Relaxed structures: Fm-3m Ag(110) on Pnma PtSi(101)

10 cells of Ag(110) on 4 of PtSi(101), with [001] along [10-1]; the film is strained by +0.0% and −0.1% in the plane and +0.2% along its normal. The learned potential PET-MAD placed the film on the substrate, for up to three pairs of terminations. DFT then relaxed up to 6 Å on each side of the interface, with the rest of the substrate held and the rest of the film rigid, and the same atoms of each slab alone.

The interface (Ag80Pt48Si48), relaxed in r2SCAN+rVV10:
176
Lattice="0 8.1648 0 -14.4246 0 0 0 0 35.84" pbc="T T F"
Si -13.524 5.942 6.795
Si -9.918 5.942 6.795
Si -6.311 5.942 6.795
Si -2.705 5.942 6.795
Pt -13.525 0.203 6.926
Pt -9.918 0.203 6.926
Pt -6.312 0.203 6.926
Pt -2.706 0.203 6.926
Pt -11.726 4.354 6.89
Pt -8.12 4.354 6.89
Pt -4.514 4.354 6.89
Pt -0.908 4.354 6.89
Si -13.526 2.577 7.456
Si -9.919 2.577 7.456
Si -6.313 2.577 7.456
Si -2.707 2.577 7.456
Si -11.72 0.484 8.361
Si -8.114 0.484 8.361
Si -4.507 0.484 8.361
Si -0.901 0.484 8.361
Si -11.712 5.231 9.035
Si -8.106 5.231 9.035
Si -4.5 5.231 9.035
Si -0.893 5.231 9.035
Pt -11.727 2.79 9.289
Pt -8.121 2.79 9.289
Pt -4.515 2.79 9.289
Pt -0.909 2.79 9.289
Pt -13.514 6.804 9.318
Pt -9.908 6.804 9.318
Pt -6.302 6.804 9.318
Pt -2.696 6.804 9.318
Pt -11.715 0.395 10.812
Pt -8.108 0.395 10.812
Pt -4.502 0.395 10.812
Pt -0.896 0.395 10.812
Pt -13.529 4.449 10.873
Pt -9.922 4.449 10.873
Pt -6.316 4.449 10.873
Pt -2.71 4.449 10.873
Si -13.52 2.035 10.99
Si -9.914 2.035 10.99
Si -6.308 2.035 10.99
Si -2.702 2.035 10.99
Si -13.523 6.823 11.692
Si -9.917 6.823 11.692
Si -6.311 6.823 11.692
Si -2.705 6.823 11.692
Si -11.72 4.743 12.463
Si -8.114 4.743 12.463
Si -4.508 4.743 12.463
Si -0.901 4.743 12.463
Si -11.719 1.383 13.146
Si -8.113 1.384 13.146
Si -4.503 1.383 13.145
Si -0.9 1.384 13.144
Pt -13.518 3.024 13.341
Pt -6.308 3.018 13.348
Pt -2.701 3.026 13.337
Pt -11.727 7.144 13.293
Pt -8.114 7.149 13.295
Pt -4.504 7.14 13.29
Pt -0.905 7.138 13.289
Pt -9.914 3.015 13.354
Pt -11.713 4.744 14.84
Pt -8.112 4.74 14.834
Pt -4.508 4.746 14.845
Pt -13.548 0.641 14.876
Pt -9.929 0.628 14.904
Pt -6.289 0.633 14.891
Pt -2.698 0.643 14.867
Pt -0.897 4.752 14.85
Si -13.52 6.38 15.07
Si -9.914 6.377 15.107
Si -6.313 6.378 15.089
Si -2.703 6.38 15.062
Si -13.545 2.966 15.777
Si -9.931 2.971 15.816
Si -6.289 2.968 15.799
Si -2.697 2.965 15.767
Si -11.732 0.915 16.619
Si -8.111 0.914 16.584
Si -4.501 0.911 16.66
Si -0.906 0.909 16.702
Si -11.747 5.74 17.103
Si -8.105 5.722 17.089
Si -4.487 5.755 17.118
Si -0.912 5.758 17.158
Pt -11.77 3.28 17.299
Pt -8.098 3.27 17.291
Pt -4.468 3.282 17.299
Pt -0.917 3.293 17.296
Pt -13.505 7.328 17.286
Pt -6.34 7.295 17.327
Pt -2.712 7.341 17.271
Pt -9.904 7.267 17.36
Ag -2.52 1.43 18.948
Ag -14.024 1.344 19.006
Ag -13.807 5.017 19.029
Ag -2.625 5.003 18.979
Ag -8.266 1.012 19.061
Ag -11.159 1.102 19.068
Ag -5.391 1.201 19.061
Ag -5.581 5.09 19.209
Ag -11.005 5.13 19.328
Ag -8.309 5.155 19.416
Ag -1.081 7.26 20.139
Ag -3.875 7.278 20.266
Ag -12.69 7.28 20.36
Ag -9.69 3.005 20.532
Ag -6.879 3.046 20.542
Ag -3.998 3.174 20.537
Ag -1.042 3.24 20.487
Ag -9.748 7.294 20.527
Ag -6.755 7.286 20.478
Ag -12.534 3.117 20.55
Ag -14.074 1.087 21.895
Ag -2.489 1.081 21.856
Ag -14.05 5.255 21.908
Ag -2.503 5.273 21.886
Ag -11.19 1.075 21.98
Ag -8.264 1.062 21.995
Ag -5.356 1.088 21.954
Ag -11.164 5.205 22.034
Ag -5.388 5.221 21.982
Ag -8.277 5.194 22.076
Ag -1.075 3.156 23.335
Ag -3.936 7.243 23.347
Ag -1.068 7.247 23.335
Ag -12.641 3.145 23.386
Ag -9.731 3.126 23.398
Ag -6.809 3.133 23.398
Ag -3.918 3.151 23.368
Ag -12.622 7.239 23.363
Ag -9.726 7.239 23.41
Ag -6.82 7.237 23.394
Ag -14.047 1.107 24.844
Ag -11.162 1.107 24.844
Ag -8.277 1.107 24.844
Ag -5.392 1.107 24.844
Ag -2.507 1.107 24.844
Ag -14.047 5.189 24.844
Ag -11.162 5.189 24.844
Ag -8.277 5.189 24.844
Ag -5.392 5.189 24.844
Ag -2.507 5.189 24.844
Ag -12.601 3.148 26.267
Ag -9.716 3.148 26.267
Ag -6.831 3.148 26.267
Ag -3.946 3.148 26.267
Ag -1.061 3.148 26.267
Ag -12.601 7.23 26.267
Ag -9.716 7.23 26.267
Ag -6.831 7.23 26.267
Ag -3.946 7.23 26.267
Ag -1.061 7.23 26.267
Ag -14.045 1.107 27.767
Ag -11.16 1.107 27.767
Ag -8.275 1.107 27.767
Ag -5.39 1.107 27.767
Ag -2.506 1.107 27.767
Ag -14.045 5.189 27.767
Ag -11.16 5.189 27.767
Ag -8.275 5.189 27.767
Ag -5.39 5.189 27.767
Ag -2.506 5.189 27.767
Ag -12.605 3.148 29.092
Ag -9.72 3.148 29.092
Ag -6.835 3.148 29.092
Ag -3.95 3.148 29.092
Ag -1.065 3.148 29.092
Ag -12.605 7.23 29.092
Ag -9.72 7.23 29.092
Ag -6.835 7.23 29.092
Ag -3.95 7.23 29.092
Ag -1.065 7.23 29.092

The strained slab of Fm-3m Ag(110) alone (Ag80), relaxed in r2SCAN+rVV10:
80
Lattice="0 8.1648 0 -14.4246 0 0 0 0 23.04" pbc="T T F"
Ag -14.062 1.094 6.548
Ag -11.177 1.093 6.549
Ag -8.293 1.092 6.549
Ag -5.408 1.093 6.548
Ag -2.523 1.094 6.548
Ag -14.062 5.173 6.549
Ag -11.179 5.172 6.547
Ag -8.293 5.172 6.547
Ag -5.408 5.172 6.548
Ag -2.523 5.174 6.549
Ag -12.619 3.133 7.874
Ag -9.733 3.134 7.873
Ag -6.848 3.134 7.873
Ag -3.963 3.132 7.874
Ag -1.079 3.132 7.875
Ag -12.619 7.216 7.872
Ag -9.734 7.213 7.87
Ag -6.847 7.214 7.871
Ag -3.963 7.216 7.873
Ag -1.079 7.216 7.872
Ag -14.058 1.091 9.375
Ag -11.174 1.09 9.375
Ag -8.29 1.09 9.376
Ag -5.406 1.09 9.375
Ag -2.52 1.091 9.375
Ag -14.06 5.175 9.375
Ag -11.176 5.174 9.375
Ag -8.289 5.174 9.376
Ag -5.404 5.175 9.375
Ag -2.52 5.174 9.375
Ag -12.618 3.131 10.795
Ag -9.733 3.132 10.795
Ag -6.848 3.131 10.795
Ag -3.964 3.132 10.794
Ag -1.079 3.132 10.794
Ag -12.618 7.214 10.795
Ag -9.733 7.214 10.795
Ag -6.849 7.214 10.795
Ag -3.965 7.214 10.795
Ag -1.079 7.214 10.796
Ag -14.063 1.09 12.245
Ag -11.178 1.09 12.245
Ag -8.293 1.09 12.245
Ag -5.408 1.09 12.245
Ag -2.523 1.09 12.245
Ag -14.063 5.172 12.245
Ag -11.178 5.172 12.245
Ag -8.293 5.172 12.245
Ag -5.408 5.172 12.245
Ag -2.523 5.172 12.245
Ag -12.617 3.131 13.668
Ag -9.732 3.131 13.668
Ag -6.847 3.131 13.668
Ag -3.962 3.131 13.668
Ag -1.077 3.131 13.668
Ag -12.617 7.214 13.668
Ag -9.732 7.214 13.668
Ag -6.847 7.214 13.668
Ag -3.962 7.214 13.668
Ag -1.077 7.214 13.668
Ag -14.061 1.09 15.168
Ag -11.176 1.09 15.168
Ag -8.291 1.09 15.168
Ag -5.406 1.09 15.168
Ag -2.521 1.09 15.168
Ag -14.061 5.173 15.168
Ag -11.176 5.173 15.168
Ag -8.291 5.173 15.168
Ag -5.406 5.173 15.168
Ag -2.521 5.173 15.168
Ag -12.62 3.131 16.493
Ag -9.736 3.131 16.493
Ag -6.851 3.131 16.493
Ag -3.966 3.131 16.493
Ag -1.081 3.131 16.493
Ag -12.62 7.214 16.493
Ag -9.736 7.214 16.493
Ag -6.851 7.214 16.493
Ag -3.966 7.214 16.493
Ag -1.081 7.214 16.493
